Relaxed structures: Pnma GdScO3(110) on P63/mmc WSe2(0001)

1 cell of GdScO3(110) on 6 of WSe2(0001), with [001] along [1-100]; the film is strained by +4.8% and +1.3% in the plane and −1.6% along its normal. The learned potential PET-MAD placed the film on the substrate, for up to three pairs of terminations. DFT then relaxed up to 6 Å on each side of the interface, with the rest of the substrate held and the rest of the film rigid, and the same atoms of each slab alone.

The strained slab of Pnma GdScO3(110) alone (16 Gd, 48 O and 16 Sc atoms), relaxed in r2SCAN+rVV10:
80
Lattice="0 5.7146 0 -9.8979 0 0 0 0 32" pbc="T T F"
O -9.86 3.732 7.079
Gd -1.9 4.834 7.102
O -1.75 1.254 7.19
O -4.088 5.511 7.533
Sc -3.54 1.617 8.174
Sc -8.482 4.579 8.172
O -2.399 3.501 8.758
Gd -0.466 2.08 8.861
O -5.213 2.512 8.942
O -0.051 5.464 9.249
O -7.003 5.609 9.208
O -8.262 3.006 9.31
Gd -4.903 4.647 9.423
O -2.793 0.727 9.803
Sc -6.73 1.761 10.162
Sc -1.762 4.701 10.436
O -0.669 3.028 10.935
Gd -8.441 4.605 11.216
O -3.547 3.999 11.259
O -5.284 0.695 11.394
O -6.437 3.525 11.479
O -8.162 1.124 11.661
Gd -3.286 1.777 11.742
O -1.12 0.117 12.014
Sc -0.065 1.83 12.575
Sc -5.014 4.691 12.574
O -8.88 3.594 13.162
Gd -6.805 1.915 13.461
O -1.866 2.547 13.469
O -3.535 0.084 13.681
O -4.781 2.907 13.735
Gd -1.511 4.75 13.962
O -6.42 5.431 13.973
O -9.336 0.711 14.273
Sc -3.306 1.83 14.86
Sc -8.255 4.692 14.857
O -7.169 2.959 15.447
O -0.195 3.953 15.747
Gd -5.107 4.622 15.754
O -1.831 0.758 15.984
O -3.081 3.577 16.037
O -4.748 1.116 16.252
Gd -9.705 1.751 16.258
O -7.636 0.072 16.558
Sc -6.548 1.83 17.144
Sc -1.6 4.691 17.143
O -5.465 3.594 17.732
Gd -3.391 1.915 18.03
O -8.349 2.547 18.038
O -0.12 0.084 18.25
O -1.367 2.907 18.305
Gd -7.994 4.75 18.531
O -3.005 5.431 18.543
O -5.922 0.711 18.842
Sc -9.79 1.83 19.429
Sc -4.841 4.692 19.427
O -3.784 2.939 19.943
O -6.667 3.956 20.295
Gd -1.614 4.656 20.253
O -8.349 0.677 20.511
O -9.534 3.597 20.562
Gd -6.384 1.754 20.745
O -1.326 1.12 20.776
O -4.217 0.135 21.072
Sc -3.147 1.838 21.54
Sc -8.082 4.614 21.815
O -2.11 3.6 22.14
Gd -9.892 1.757 22.586
O -4.908 2.637 22.649
O -6.528 0.13 22.672
O -7.836 2.736 22.768
Gd -4.439 4.941 23.126
O -9.583 5.375 23.057
O -2.525 0.637 23.247
Sc -6.311 1.728 23.784
Sc -1.373 4.462 23.784
O -0.836 2.629 24.424
O -3.181 4.061 24.741
O -4.908 0.91 24.879
Gd -2.986 1.963 24.872

The interface (16 Gd, 48 O, 16 Sc, 48 Se and 24 W atoms), relaxed in r2SCAN+rVV10:
152
Lattice="0 5.7146 0 -9.8979 0 0 0 0 57.6" pbc="T T F"
Se -8.242 0.946 6.885
Se -4.942 0.946 6.885
Se -1.643 0.946 6.885
Se -9.892 3.803 6.885
Se -6.592 3.803 6.885
Se -3.293 3.803 6.885
W -9.894 1.898 8.549
W -6.595 1.898 8.549
W -3.296 1.898 8.549
W -8.245 4.755 8.549
W -4.945 4.755 8.549
W -1.646 4.755 8.549
Se -8.245 0.945 10.209
Se -4.945 0.945 10.209
Se -1.646 0.945 10.209
Se -9.894 3.803 10.209
Se -6.595 3.803 10.209
Se -3.296 3.803 10.209
Se -6.599 1.905 13.525
Se -3.299 1.905 13.525
Se 0 1.905 13.525
Se -8.248 4.762 13.525
Se -4.949 4.762 13.525
Se -1.65 4.762 13.525
W -8.248 0.952 15.191
W -4.949 0.952 15.191
W -1.65 0.952 15.191
W -6.599 3.81 15.191
W -3.299 3.81 15.191
W 0 3.81 15.191
Se -6.599 1.905 16.857
Se -3.299 1.905 16.857
Se 0 1.905 16.857
Se -8.248 4.762 16.857
Se -4.949 4.762 16.857
Se -1.65 4.762 16.857
Se -8.248 0.952 20.067
Se -4.949 0.952 20.067
Se -1.65 0.952 20.067
Se -6.599 3.81 20.067
Se -3.299 3.81 20.067
Se 0 3.81 20.067
W -6.599 1.905 21.733
W -3.299 1.905 21.733
W 0 1.905 21.733
W -8.248 4.762 21.733
W -4.949 4.762 21.733
W -1.65 4.762 21.733
Se -8.248 0.952 23.399
Se -4.949 0.952 23.399
Se -1.65 0.952 23.399
Se -6.599 3.81 23.399
Se -3.299 3.81 23.399
Se 0 3.81 23.399
Se -9.868 1.928 26.656
Se -6.567 1.94 26.662
Se -3.273 1.928 26.658
Se -8.225 4.798 26.656
Se -4.918 4.799 26.671
Se -1.624 4.784 26.658
W -8.219 0.989 28.331
W -4.919 0.996 28.338
W -1.621 0.976 28.322
W -9.873 3.83 28.321
W -6.579 3.847 28.32
W -3.264 3.825 28.327
Se -9.876 1.929 29.996
Se -3.257 1.926 29.998
Se -6.568 1.95 29.995
Se -8.242 4.796 29.978
Se -4.908 4.794 29.986
Se -1.618 4.785 29.995
O -6.746 0.282 32.364
O -8.423 3.036 32.782
Gd -6.397 3.928 32.765
O -4.409 2.611 32.964
Sc -7.973 1.213 33.522
Sc -3.211 3.92 33.786
O -1.624 5.16 34.038
Gd -9.69 3.846 34.503
O -4.905 4.774 34.455
O -6.659 2.22 34.729
Gd -4.645 1.286 34.816
O -7.794 5.07 34.798
O -9.556 1.629 34.917
O -2.587 2.595 35.146
Sc -1.417 0.826 35.681
Sc -6.357 3.961 35.877
O -0.292 4.978 36.461
O -3.223 0.201 36.61
Gd -8.205 0.913 36.696
O -4.889 2.735 36.885
O -6.143 5.599 37.081
O -7.814 3.162 37.165
Gd -2.814 3.699 37.224
O -0.81 2.11 37.449
Sc -4.651 0.965 38.073
Sc -9.6 3.82 38.074
O -8.517 5.584 38.662
Gd -6.442 3.905 38.96
O -1.503 4.537 38.968
O -3.172 2.073 39.18
O -4.418 4.896 39.235
Gd -1.147 1.025 39.461
O -6.057 1.706 39.473
O -8.973 2.701 39.772
Sc -7.892 0.967 40.357
Sc -2.943 3.82 40.359
O -6.806 4.948 40.946
O -9.729 0.227 41.246
Gd -4.743 0.897 41.254
O -1.467 2.747 41.483
O -2.718 5.567 41.536
O -4.385 3.106 41.752
Gd -9.342 3.74 41.757
O -7.273 2.062 42.057
Sc -1.236 0.965 42.643
Sc -6.185 3.82 42.644
O -5.102 5.584 43.231
Gd -3.027 3.905 43.529
O -7.986 4.537 43.538
O -9.655 2.073 43.75
O -1.003 4.896 43.804
Gd -7.631 1.025 44.031
O -2.642 1.706 44.042
O -5.559 2.701 44.341
Sc -4.478 0.967 44.926
Sc -9.427 3.82 44.928
O -3.327 4.962 45.507
O -6.297 0.261 45.78
Gd -1.377 0.826 45.764
O -7.911 2.716 45.884
O -9.219 5.604 46.104
Gd -5.899 3.753 46.305
O -0.95 3.016 46.416
O -3.918 2.101 46.553
Sc -7.722 1.085 47.089
Sc -2.775 3.674 47.295
O -1.594 5.46 47.814
O -4.544 4.503 48.03
O -6.293 2.168 48.206
Gd -9.443 4.18 48.176
O -7.423 5.022 48.227
Gd -4.389 0.982 48.497
O -9.132 2.001 48.545
O -2.583 2.292 48.963
Sc -0.948 1.1 49.147
Sc -6.1 4.079 49.497
O -9.637 5.527 49.98
Gd -7.599 1.161 50.136
O -5.641 0.199 50.176
O -7.183 3.094 50.742

The strained slab of Pnma GdScO3(110) alone (16 Gd, 48 O and 16 Sc atoms), relaxed in r2SCAN+rVV10:
80
Lattice="0 5.7146 0 -9.8979 0 0 0 0 32" pbc="T T F"
O -6.817 0.271 6.783
O -8.446 3.048 7.278
Gd -6.455 3.98 7.314
O -4.43 2.65 7.478
Sc -7.981 1.22 7.979
Sc -3.233 3.935 8.317
O -1.633 5.162 8.543
Gd -9.699 3.84 8.999
O -4.925 4.804 8.973
O -6.679 2.205 9.243
Gd -4.652 1.308 9.321
O -7.782 5.051 9.265
O -9.561 1.62 9.41
O -2.595 2.598 9.66
Sc -1.419 0.823 10.183
Sc -6.364 3.957 10.388
O -0.28 4.982 10.96
O -3.224 0.199 11.119
Gd -8.206 0.915 11.182
O -4.893 2.738 11.389
O -6.15 5.598 11.588
O -7.816 3.161 11.672
Gd -2.816 3.697 11.733
O -0.812 2.114 11.952
Sc -4.652 0.968 12.577
Sc -9.601 3.822 12.578
O -8.517 5.586 13.165
Gd -6.443 3.907 13.463
O -1.504 4.539 13.472
O -3.172 2.075 13.684
O -4.419 4.898 13.738
Gd -1.148 1.028 13.964
O -6.058 1.709 13.976
O -8.974 2.703 14.275
Sc -7.893 0.969 14.86
Sc -2.944 3.822 14.862
O -6.807 4.95 15.45
O -9.73 0.23 15.75
Gd -4.744 0.9 15.757
O -1.468 2.749 15.987
O -2.719 5.569 16.04
O -4.385 3.108 16.255
Gd -9.343 3.743 16.261
O -7.273 2.064 16.56
Sc -1.237 0.968 17.146
Sc -6.186 3.822 17.147
O -5.103 5.586 17.734
Gd -3.028 3.907 18.033
O -7.987 4.539 18.041
O -9.656 2.075 18.253
O -1.004 4.898 18.307
Gd -7.631 1.028 18.534
O -2.643 1.709 18.545
O -5.559 2.703 18.845
Sc -4.478 0.969 19.43
Sc -9.427 3.822 19.432
O -3.328 4.964 20.01
O -6.297 0.264 20.283
Gd -1.378 0.829 20.267
O -7.912 2.719 20.387
O -9.22 5.606 20.607
Gd -5.9 3.755 20.808
O -0.951 3.019 20.92
O -3.919 2.103 21.057
Sc -7.723 1.088 21.592
Sc -2.776 3.676 21.798
O -1.595 5.463 22.318
O -4.545 4.505 22.533
O -6.294 2.17 22.709
Gd -9.444 4.182 22.679
O -7.423 5.024 22.73
Gd -4.389 0.985 23
O -9.133 2.003 23.049
O -2.584 2.295 23.467
Sc -0.949 1.102 23.65
Sc -6.101 4.081 24.001
O -9.638 5.53 24.483
Gd -7.6 1.163 24.64
O -5.642 0.201 24.679
O -7.184 3.097 25.245
